Relaxed crystal structures

In6Se7 (P21/m), relaxed in PBEsol:
{"group": "P2_1/m", "cell": {"a": 9.398, "b": 4.058, "c": 17.532, "beta": 100.64}, "sites": [["In", "2e", 0.0166, 0.25, 0.1063], ["In", "2e", 0.0589, 0.25, 0.6212], ["In", "2e", 0.3266, 0.25, 0.9665], ["In", "2e", 0.4581, 0.25, 0.77], ["In", "2e", 0.6486, 0.25, 0.454], ["In", "2e", 0.8156, 0.25, 0.6908], ["Se", "2e", 0.1211, 0.25, 0.8372], ["Se", "2e", 0.1607, 0.25, 0.4897], ["Se", "2e", 0.2522, 0.25, 0.2234], ["Se", "2e", 0.5309, 0.25, 0.0947], ["Se", "2e", 0.5523, 0.25, 0.5935], ["Se", "2e", 0.7607, 0.25, 0.3209], ["Se", "2e", 0.831, 0.25, 0.9685]]}
